Relaxed surfaces of GeRh2Zn2Cu2 (I4/mmm)

Miller indices refer to the conventional cell with roughly a = 3.0 Å, c = 19.7 Å. A slab's termination, or an adsorbate's site, needn't be the most stable one. Unless it was free, the lattice is the bulk crystal's, which may come from another functional.

A (001) slab (4 Cu, 2 Ge, 4 Rh and 4 Zn atoms), relaxed in RPBE:
14
Lattice="4.3035 0 0 0 4.3035 0 0 0 24.7726" pbc="T T F"
Ge 0 0 7.523
Rh 2.152 0 8.744
Rh 0 2.152 8.74
Zn 2.152 2.152 10.163
Zn 0 0 10.327
Cu 2.152 0 11.686
Cu 0 2.152 11.683
Cu 0 0 13.09
Cu 2.152 2.152 13.087
Zn 0 2.152 14.445
Zn 2.152 0 14.609
Rh 0 0 16.033
Rh 2.152 2.152 16.028
Ge 0 2.152 17.249

A (001) slab with H added as an adsorbate (8 Cu, 4 Ge, 1 H, 8 Rh and 8 Zn atoms), relaxed in RPBE with the first 18 atoms held:
29
Lattice="4.3035 4.3035 0 -4.3035 4.3035 0 0 0 24.7726" pbc="T T F"
Ge 0 0 6.273
Ge 0 4.304 6.273
Rh 0 2.152 7.49
Rh -2.152 4.304 7.494
Rh 2.152 4.304 7.494
Rh 0 6.455 7.49
Zn -2.152 2.152 8.913
Zn 2.152 2.152 8.913
Zn 0 0 9.077
Zn 0 4.304 9.077
Cu 0 2.152 10.433
Cu -2.152 4.304 10.436
Cu 2.152 4.304 10.436
Cu 0 6.455 10.433
Cu 0 0 11.84
Cu -2.152 2.152 11.837
Cu 2.152 2.152 11.837
Cu 0 4.304 11.84
Zn 0.015 2.166 13.211
Zn -0.004 6.449 13.212
Zn -2.158 4.295 13.262
Zn 2.139 4.288 13.392
Rh -2.142 2.16 14.793
Rh -4.294 4.311 14.797
Rh -0.044 4.305 14.885
Rh -2.148 6.407 14.877
H -1.749 4.699 15.256
Ge -0.023 2.125 16.068
Ge 0.06 6.513 16.066

A (001) slab with H added as an adsorbate (8 Cu, 4 Ge, 1 H, 8 Rh and 8 Zn atoms), relaxed in RPBE with the first 18 atoms held:
29
Lattice="4.3035 4.3035 0 -4.3035 4.3035 0 0 0 24.7726" pbc="T T F"
Ge 0 0 6.273
Ge 0 4.304 6.273
Rh 0 2.152 7.49
Rh -2.152 4.304 7.494
Rh 2.152 4.304 7.494
Rh 0 6.455 7.49
Zn -2.152 2.152 8.913
Zn 2.152 2.152 8.913
Zn 0 0 9.077
Zn 0 4.304 9.077
Cu 0 2.152 10.433
Cu -2.152 4.304 10.436
Cu 2.152 4.304 10.436
Cu 0 6.455 10.433
Cu 0 0 11.84
Cu -2.152 2.152 11.837
Cu 2.152 2.152 11.837
Cu 0 4.304 11.84
Zn -0.004 2.142 13.214
Zn -2.141 4.304 13.224
Zn -0.004 6.465 13.214
Zn 2.165 4.304 13.42
Rh -2.156 2.218 14.838
Rh -0.011 4.304 14.804
Rh -2.156 6.389 14.838
Rh -4.255 4.304 14.887
H -2.508 4.304 15.181
Ge -0.012 2.19 16.069
Ge -0.012 6.417 16.069

A (001) slab with H added as an adsorbate (8 Cu, 4 Ge, 1 H, 8 Rh and 8 Zn atoms), relaxed in RPBE with the first 18 atoms held:
29
Lattice="4.3035 4.3035 0 -4.3035 4.3035 0 0 0 24.7726" pbc="T T F"
Ge 0 0 6.273
Ge 0 4.304 6.273
Rh 0 2.152 7.49
Rh -2.152 4.304 7.494
Rh 2.152 4.304 7.494
Rh 0 6.455 7.49
Zn -2.152 2.152 8.913
Zn 2.152 2.152 8.913
Zn 0 0 9.077
Zn 0 4.304 9.077
Cu 0 2.152 10.433
Cu -2.152 4.304 10.436
Cu 2.152 4.304 10.436
Cu 0 6.455 10.433
Cu 0 0 11.84
Cu -2.152 2.152 11.837
Cu 2.152 2.152 11.837
Cu 0 4.304 11.84
Zn 0 2.152 13.212
Zn -2.152 4.304 13.19
Zn 0 6.455 13.212
Zn 2.152 4.304 13.447
Rh -2.152 2.221 14.837
Rh -4.233 4.304 14.843
Rh -0.07 4.304 14.843
Rh -2.152 6.386 14.837
H -2.152 4.304 15.118
Ge 0 2.152 16.067
Ge 0 6.455 16.067
